Relaxed structures from a DFT study of Sn on W's site at the top of the slip by 1/2[1-11] on (110) in W (Im-3m)

They can include metastable forms and reference structures, such as a clean host or a free molecule. Learned potentials proposed many of the starting structures, and made any amorphous part.

A guest at one site (SnW119), relaxed in r2SCAN with the slip held:
120
Lattice="7.3183 -5.1748 0 1.8296 10.3497 0 0.4574 -1.2937 22.5901" pbc="T T T"
W 5.49 -3.881 1.027
W 1.829 -1.293 1.027
W 4.575 -1.294 1.027
W 7.318 -1.294 1.026
W 0.915 1.294 1.028
W 3.659 1.293 1.026
W 6.403 1.293 1.028
W 2.744 3.882 1.024
W 5.488 3.881 1.025
W 8.233 3.881 1.025
W 1.83 6.468 1.025
W 4.575 6.47 1.029
W 7.32 -5.175 3.268
W 3.66 -2.586 3.268
W 6.401 -2.586 3.269
W 2.747 -0.001 3.269
W 5.488 0 3.268
W 8.234 -0.002 3.268
W 1.828 2.587 3.267
W 4.571 2.588 3.268
W 7.317 2.587 3.264
W 3.66 5.175 3.266
W 6.406 5.174 3.269
W 2.743 7.764 3.268
W 5.488 -3.881 5.506
W 1.836 -1.297 5.504
W 4.574 -1.294 5.522
W 7.312 -1.291 5.504
W 0.915 1.294 5.5
W 3.66 1.294 5.505
W 6.402 1.296 5.502
W 2.744 3.883 5.501
W 5.49 3.881 5.507
W 8.233 3.879 5.501
W 1.829 6.468 5.502
W 4.575 6.467 5.502
W 7.307 -5.204 7.712
W 3.668 -2.596 7.734
W 5.481 0.009 7.734
W 8.225 0.012 7.733
W 1.84 2.616 7.712
W 4.578 2.587 7.739
W 7.32 2.585 7.738
W 3.658 5.178 7.737
W 6.399 5.173 7.738
W 2.753 7.75 7.734
W 6.412 -2.596 7.759
W 2.735 0.009 7.759
W 5.443 -3.884 10.022
W 1.852 -1.412 9.977
W 4.575 -1.293 9.966
W 7.295 -1.176 9.975
Sn 0.916 1.296 10.006
W 3.706 1.292 10.024
W 6.419 1.319 9.987
W 2.732 3.896 9.977
W 5.487 3.881 9.977
W 8.242 3.87 9.978
W 4.559 6.442 9.987
W 1.831 6.468 10.007
W 6.841 -3.856 12.432
W 3.198 -1.281 12.413
W 5.95 -1.302 12.415
W 2.302 1.269 12.434
W 5.04 1.302 12.443
W 7.765 1.282 12.433
W 1.39 3.908 12.441
W 4.122 3.883 12.416
W 6.857 3.877 12.418
W 3.213 6.48 12.429
W 5.94 6.461 12.442
W 2.269 9.026 12.443
W 5.031 -2.586 14.66
W 7.776 -2.589 14.667
W 1.372 0.001 14.668
W 4.115 -0.001 14.66
W 6.863 -0.003 14.674
W 3.202 2.592 14.666
W 5.946 2.59 14.669
W 8.691 2.587 14.667
W 2.289 5.174 14.667
W 5.03 5.174 14.668
W 7.777 5.17 14.665
W 4.115 7.765 14.674
W 6.86 -3.879 16.896
W 3.204 -1.293 16.899
W 5.943 -1.295 16.898
W 2.287 1.293 16.896
W 5.03 1.294 16.9
W 7.775 1.292 16.901
W 1.374 3.881 16.902
W 4.117 3.882 16.902
W 6.862 3.88 16.902
W 3.202 6.47 16.901
W 5.948 6.467 16.9
W 2.286 9.057 16.902
W 5.032 -2.587 19.138
W 7.775 -2.589 19.137
W 1.373 0.001 19.137
W 4.116 0 19.138
W 6.861 0 19.137
W 3.202 2.588 19.139
W 5.946 2.587 19.137
W 8.691 2.588 19.139
W 2.286 5.175 19.139
W 5.032 5.176 19.137
W 7.775 5.175 19.139
W 4.117 7.761 19.138
W 6.862 -3.881 21.379
W 3.201 -1.293 21.38
W 5.945 -1.294 21.379
W 2.286 1.294 21.379
W 5.032 1.293 21.379
W 7.775 1.293 21.378
W 1.371 3.881 21.379
W 4.116 3.881 21.378
W 6.86 3.881 21.379
W 3.204 6.468 21.38
W 5.946 6.469 21.38
W 2.288 9.056 21.379

A guest at one site (SnW119), relaxed in r2SCAN with the slip held:
120
Lattice="7.3183 -5.1748 0 1.8296 10.3497 0 0.4574 -1.2937 22.5901" pbc="T T T"
W 5.487 -3.88 1.026
W 1.832 -1.295 1.025
W 4.573 -1.295 1.024
W 7.32 -1.296 1.025
W 0.914 1.293 1.024
W 3.657 1.295 1.025
W 6.402 1.292 1.021
W 2.746 3.883 1.021
W 5.492 3.88 1.025
W 8.233 3.881 1.024
W 1.827 6.471 1.025
W 4.575 6.469 1.023
W 7.319 -5.175 3.257
W 3.659 -2.587 3.281
W 6.399 -2.583 3.259
W 2.748 -0.003 3.259
W 5.49 0.001 3.263
W 8.232 0 3.265
W 1.831 2.589 3.265
W 4.573 2.587 3.266
W 7.317 2.587 3.265
W 3.658 5.174 3.262
W 6.4 5.178 3.26
W 2.749 7.758 3.259
W 5.496 -3.887 5.521
W 1.823 -1.288 5.522
W 4.574 -1.294 5.496
W 7.314 -1.283 5.501
W 0.935 1.321 5.459
W 3.67 1.292 5.502
W 6.399 1.287 5.504
W 2.749 3.888 5.503
W 5.477 3.883 5.501
W 8.214 3.854 5.458
W 1.833 6.459 5.501
W 4.573 6.468 5.497
W 3.659 -2.588 7.741
W 6.38 -2.526 7.746
W 2.806 0 7.745
W 5.499 0.009 7.745
W 8.234 0 7.743
W 1.823 2.584 7.736
W 4.574 2.588 7.742
W 7.325 2.592 7.736
W 3.649 5.164 7.745
W 6.342 5.176 7.746
W 2.769 7.701 7.747
Sn 7.317 -5.176 7.762
W 5.488 -3.898 9.963
W 1.832 -1.279 9.967
W 4.567 -1.303 10.01
W 7.317 -1.278 9.991
W 3.676 1.292 9.988
W 6.394 1.298 9.985
W 2.755 3.876 9.988
W 5.472 3.883 9.991
W 1.829 6.455 9.989
W 4.581 6.477 10.011
W 0.929 1.349 10.055
W 8.219 3.828 10.057
W 6.858 -3.885 12.439
W 3.188 -1.3 12.419
W 5.945 -1.286 12.431
W 2.288 1.295 12.437
W 5.029 1.289 12.424
W 7.781 1.296 12.417
W 1.368 3.877 12.419
W 4.119 3.889 12.427
W 6.86 3.876 12.441
W 3.202 6.462 12.43
W 5.962 6.476 12.416
W 2.286 9.06 12.44
W 5.029 -2.586 14.667
W 7.776 -2.588 14.668
W 1.375 -0.003 14.669
W 4.119 0 14.669
W 6.864 0 14.665
W 3.202 2.588 14.667
W 5.946 2.587 14.668
W 8.692 2.588 14.669
W 2.284 5.174 14.666
W 5.028 5.175 14.67
W 7.773 5.179 14.67
W 4.119 7.76 14.667
W 6.86 -3.881 16.9
W 3.201 -1.294 16.9
W 5.947 -1.293 16.9
W 2.287 1.294 16.901
W 5.031 1.293 16.898
W 7.775 1.294 16.9
W 1.373 3.881 16.899
W 4.117 3.881 16.899
W 6.86 3.881 16.9
W 3.201 6.468 16.9
W 5.946 6.47 16.9
W 2.288 9.056 16.899
W 5.031 -2.587 19.137
W 7.775 -2.586 19.137
W 1.371 -0.001 19.137
W 4.118 0 19.136
W 6.862 0 19.135
W 3.202 2.586 19.135
W 5.945 2.588 19.138
W 8.69 2.587 19.137
W 2.288 5.174 19.137
W 5.031 5.175 19.136
W 7.777 5.175 19.136
W 4.116 7.763 19.137
W 6.861 -3.882 21.378
W 3.201 -1.293 21.378
W 5.945 -1.294 21.38
W 2.288 1.295 21.376
W 5.032 1.293 21.375
W 7.776 1.293 21.376
W 1.372 3.881 21.375
W 4.117 3.882 21.38
W 6.861 3.881 21.378
W 3.202 6.469 21.377
W 5.947 6.468 21.377
W 2.288 9.056 21.378

A guest at one site (SnW119), relaxed in r2SCAN with the slip held:
120
Lattice="7.3183 -5.1748 0 1.8296 10.3497 0 0.4574 -1.2937 22.5901" pbc="T T T"
W 5.484 -3.879 1.017
W 1.834 -1.297 1.017
W 4.574 -1.293 1.038
W 7.313 -1.291 1.017
W 0.915 1.294 1.012
W 3.664 1.291 1.017
W 6.405 1.295 1.02
W 2.746 3.882 1.023
W 5.489 3.881 1.024
W 8.232 3.881 1.024
W 1.829 6.468 1.024
W 4.573 6.467 1.021
W 7.295 -5.206 3.215
W 1.851 2.617 3.214
W 3.659 -2.586 3.257
W 6.413 -2.593 3.276
W 2.736 0.006 3.276
W 5.49 0 3.257
W 8.229 0.01 3.265
W 4.586 2.587 3.264
W 7.312 2.58 3.267
W 3.665 5.182 3.268
W 6.391 5.176 3.265
W 2.749 7.753 3.265
W 5.425 -3.88 5.511
W 1.852 -1.351 5.511
W 4.574 -1.293 5.51
W 7.295 -1.237 5.513
Sn 0.915 1.295 5.511
W 3.723 1.291 5.51
W 6.412 1.304 5.51
W 2.741 3.875 5.509
W 5.489 3.88 5.513
W 8.236 3.888 5.509
W 1.829 6.468 5.51
W 4.566 6.458 5.51
W 6.414 -2.596 7.736
W 2.733 0.008 7.737
W 8.229 0.009 7.749
W 4.587 2.585 7.75
W 7.315 2.581 7.749
W 3.663 5.181 7.749
W 6.391 5.177 7.75
W 2.748 7.753 7.75
W 7.301 -5.202 7.806
W 3.658 -2.587 7.76
W 5.49 0 7.759
W 1.847 2.614 7.805
W 5.484 -3.878 10.006
W 1.838 -1.294 10.001
W 4.575 -1.294 9.966
W 7.31 -1.293 10.001
W 0.915 1.293 10.008
W 3.664 1.289 10.006
W 6.404 1.292 9.994
W 2.749 3.883 9.986
W 5.487 3.882 9.984
W 8.228 3.879 9.985
W 1.83 6.468 9.988
W 4.574 6.471 9.995
W 6.86 -3.882 12.433
W 3.207 -1.291 12.424
W 5.94 -1.297 12.425
W 2.287 1.296 12.432
W 5.032 1.298 12.431
W 7.776 1.292 12.424
W 1.368 3.882 12.423
W 4.114 3.878 12.419
W 6.864 3.883 12.418
W 3.202 6.47 12.425
W 5.945 6.464 12.433
W 2.292 9.056 12.424
W 5.031 -2.587 14.667
W 7.775 -2.588 14.666
W 1.373 0 14.666
W 4.117 -0.001 14.666
W 6.861 -0.001 14.666
W 3.201 2.589 14.668
W 5.947 2.587 14.663
W 8.69 2.589 14.665
W 2.287 5.174 14.664
W 5.032 5.175 14.664
W 7.776 5.174 14.666
W 4.117 7.763 14.665
W 6.861 -3.881 16.897
W 3.201 -1.294 16.898
W 5.946 -1.293 16.897
W 2.286 1.294 16.897
W 5.033 1.293 16.897
W 7.776 1.294 16.895
W 1.371 3.882 16.898
W 4.117 3.88 16.895
W 6.859 3.882 16.898
W 3.203 6.468 16.897
W 5.946 6.468 16.897
W 2.287 9.056 16.897
W 5.031 -2.588 19.135
W 7.776 -2.587 19.135
W 1.372 0 19.136
W 4.116 0 19.135
W 6.861 0 19.137
W 3.202 2.588 19.132
W 5.946 2.587 19.132
W 8.69 2.587 19.132
W 2.288 5.175 19.131
W 5.032 5.175 19.137
W 7.776 5.174 19.134
W 4.116 7.762 19.135
W 6.859 -3.88 21.377
W 3.205 -1.295 21.376
W 5.945 -1.295 21.375
W 2.287 1.294 21.376
W 5.028 1.295 21.376
W 7.775 1.291 21.372
W 1.374 3.879 21.376
W 4.118 3.883 21.373
W 6.864 3.88 21.376
W 3.199 6.471 21.377
W 5.947 6.47 21.375
W 2.286 9.055 21.376

A guest at one site (SnW119), relaxed in r2SCAN with the slip held:
120
Lattice="7.3183 -5.1748 0 1.8296 10.3497 0 0.4574 -1.2937 22.5901" pbc="T T T"
W 5.497 -3.887 1.036
W 1.82 -1.288 1.037
W 4.575 -1.294 1.014
W 7.315 -1.284 1.022
W 0.937 1.324 0.973
W 3.67 1.293 1.022
W 6.398 1.286 1.024
W 2.75 3.889 1.024
W 5.478 3.881 1.021
W 8.212 3.852 0.973
W 1.832 6.459 1.022
W 4.573 6.469 1.014
Sn 7.318 -5.177 3.274
W 3.659 -2.587 3.272
W 6.381 -2.53 3.271
W 2.809 -0.002 3.269
W 5.497 0.011 3.271
W 8.233 0 3.271
W 1.826 2.58 3.271
W 4.574 2.588 3.272
W 7.322 2.595 3.271
W 3.651 5.163 3.272
W 6.339 5.179 3.27
W 2.767 7.704 3.272
W 5.498 -3.887 5.503
W 1.82 -1.288 5.503
W 4.575 -1.294 5.525
W 7.315 -1.285 5.517
W 3.67 1.293 5.517
W 6.398 1.286 5.514
W 2.75 3.889 5.515
W 5.478 3.881 5.517
W 1.834 6.459 5.516
W 4.572 6.469 5.525
W 0.938 1.325 5.566
W 8.21 3.851 5.567
W 3.66 -2.588 7.733
W 8.233 0 7.75
W 4.574 2.588 7.75
W 7.319 -5.175 7.76
W 6.4 -2.583 7.759
W 2.75 -0.004 7.758
W 5.489 0.001 7.75
W 1.833 2.589 7.75
W 7.316 2.585 7.751
W 3.659 5.175 7.751
W 6.398 5.179 7.758
W 2.748 7.758 7.759
W 5.487 -3.88 9.987
W 1.831 -1.296 9.986
W 4.574 -1.297 9.995
W 7.32 -1.296 9.986
W 0.914 1.295 9.99
W 3.656 1.296 9.988
W 6.402 1.293 9.995
W 2.745 3.884 9.995
W 5.492 3.879 9.987
W 8.234 3.879 9.989
W 1.828 6.471 9.989
W 4.574 6.471 9.995
W 6.861 -3.88 12.422
W 3.2 -1.294 12.425
W 5.946 -1.293 12.421
W 2.288 1.292 12.425
W 5.032 1.291 12.424
W 7.776 1.294 12.427
W 1.373 3.879 12.424
W 4.116 3.883 12.423
W 6.859 3.882 12.423
W 3.202 6.469 12.424
W 5.947 6.47 12.425
W 2.288 9.057 12.422
W 5.031 -2.588 14.663
W 7.775 -2.586 14.663
W 1.371 0 14.663
W 4.118 0 14.663
W 6.861 0 14.661
W 3.202 2.587 14.662
W 5.945 2.588 14.665
W 8.69 2.587 14.662
W 2.288 5.175 14.663
W 5.032 5.175 14.662
W 7.777 5.175 14.662
W 4.117 7.762 14.663
W 6.861 -3.881 16.896
W 3.2 -1.293 16.895
W 5.945 -1.294 16.897
W 2.287 1.295 16.893
W 5.032 1.293 16.892
W 7.776 1.293 16.893
W 1.372 3.88 16.892
W 4.116 3.882 16.897
W 6.862 3.88 16.895
W 3.201 6.469 16.895
W 5.946 6.468 16.895
W 2.287 9.056 16.895
W 5.031 -2.588 19.132
W 7.778 -2.589 19.133
W 1.372 -0.001 19.133
W 4.114 0.001 19.133
W 6.86 -0.002 19.13
W 3.203 2.589 19.129
W 5.949 2.587 19.133
W 8.69 2.587 19.132
W 2.286 5.178 19.133
W 5.032 5.176 19.132
W 7.774 5.176 19.134
W 4.119 7.761 19.134
W 6.856 -3.877 21.368
W 3.207 -1.297 21.369
W 5.948 -1.293 21.373
W 2.288 1.295 21.373
W 5.031 1.294 21.375
W 7.774 1.292 21.372
W 1.372 3.881 21.375
W 4.116 3.88 21.372
W 6.856 3.884 21.368
W 3.206 6.465 21.368
W 5.946 6.468 21.389
W 2.287 9.056 21.363

A guest at one site (SnW119), relaxed in r2SCAN with the slip held:
120
Lattice="7.3183 -5.1748 0 1.8296 10.3497 0 0.4574 -1.2937 22.5901" pbc="T T T"
W 5.424 -3.879 1.028
W 1.852 -1.352 1.028
W 4.574 -1.294 1.028
W 7.295 -1.235 1.029
Sn 0.916 1.297 1.028
W 3.724 1.291 1.026
W 6.412 1.304 1.028
W 2.74 3.874 1.028
W 5.488 3.88 1.028
W 8.238 3.888 1.028
W 1.829 6.468 1.028
W 4.566 6.458 1.028
W 7.295 -5.205 3.325
W 3.658 -2.587 3.285
W 6.412 -2.594 3.265
W 2.735 0.006 3.265
W 5.49 0 3.285
W 8.23 0.01 3.278
W 1.852 2.617 3.325
W 4.586 2.587 3.277
W 7.313 2.58 3.276
W 3.665 5.182 3.275
W 6.392 5.176 3.277
W 2.748 7.753 3.277
W 5.484 -3.878 5.521
W 1.833 -1.296 5.522
W 4.574 -1.294 5.501
W 7.315 -1.29 5.522
W 0.914 1.294 5.527
W 3.664 1.29 5.521
W 6.404 1.295 5.517
W 2.746 3.882 5.517
W 5.489 3.881 5.514
W 8.232 3.879 5.516
W 1.83 6.468 5.515
W 4.574 6.467 5.517
W 7.318 -5.174 7.749
W 6.401 -2.586 7.748
W 2.747 -0.002 7.747
W 5.488 -0.001 7.75
W 8.235 -0.003 7.747
W 1.831 2.588 7.749
W 4.571 2.589 7.747
W 6.406 5.173 7.747
W 2.742 7.764 7.747
W 3.66 -2.586 7.75
W 7.317 2.586 7.752
W 3.66 5.177 7.753
W 5.489 -3.881 9.988
W 1.829 -1.294 9.988
W 4.574 -1.293 9.987
W 7.319 -1.291 9.989
W 0.914 1.292 9.987
W 3.659 1.293 9.988
W 6.403 1.296 9.982
W 2.746 3.878 9.992
W 5.49 3.882 9.992
W 8.232 3.881 9.992
W 1.828 6.469 9.992
W 4.574 6.468 9.984
W 6.862 -3.88 12.422
W 3.202 -1.295 12.421
W 5.946 -1.294 12.421
W 2.287 1.295 12.421
W 5.033 1.294 12.42
W 7.777 1.29 12.421
W 1.371 3.882 12.425
W 4.116 3.882 12.422
W 6.861 3.881 12.426
W 3.201 6.47 12.423
W 5.946 6.467 12.42
W 2.286 9.057 12.423
W 5.031 -2.587 14.662
W 7.776 -2.588 14.662
W 1.372 0 14.662
W 4.116 0.001 14.66
W 6.86 0 14.664
W 3.202 2.588 14.66
W 5.946 2.587 14.658
W 8.69 2.586 14.661
W 2.287 5.176 14.658
W 5.032 5.175 14.665
W 7.776 5.174 14.661
W 4.117 7.762 14.66
W 6.859 -3.88 16.895
W 3.204 -1.295 16.894
W 5.945 -1.294 16.891
W 2.287 1.294 16.893
W 5.029 1.295 16.894
W 7.775 1.292 16.889
W 1.373 3.878 16.895
W 4.118 3.883 16.89
W 6.864 3.88 16.895
W 3.2 6.471 16.895
W 5.947 6.47 16.892
W 2.287 9.056 16.893
W 5.031 -2.587 19.146
W 7.772 -2.584 19.125
W 1.372 0 19.121
W 4.122 -0.003 19.124
W 6.863 0.002 19.129
W 3.202 2.588 19.13
W 5.946 2.587 19.132
W 8.69 2.587 19.131
W 2.287 5.175 19.132
W 5.03 5.172 19.13
W 7.771 5.178 19.125
W 4.12 7.759 19.125
W 2.309 1.324 21.323
W 2.264 9.024 21.324
W 6.871 -3.888 21.386
W 3.193 -1.287 21.386
W 5.947 -1.294 21.364
W 5.042 1.293 21.373
W 7.769 1.286 21.375
W 1.369 3.891 21.373
W 4.122 3.889 21.375
W 6.85 3.882 21.373
W 3.206 6.459 21.373
W 5.945 6.469 21.365
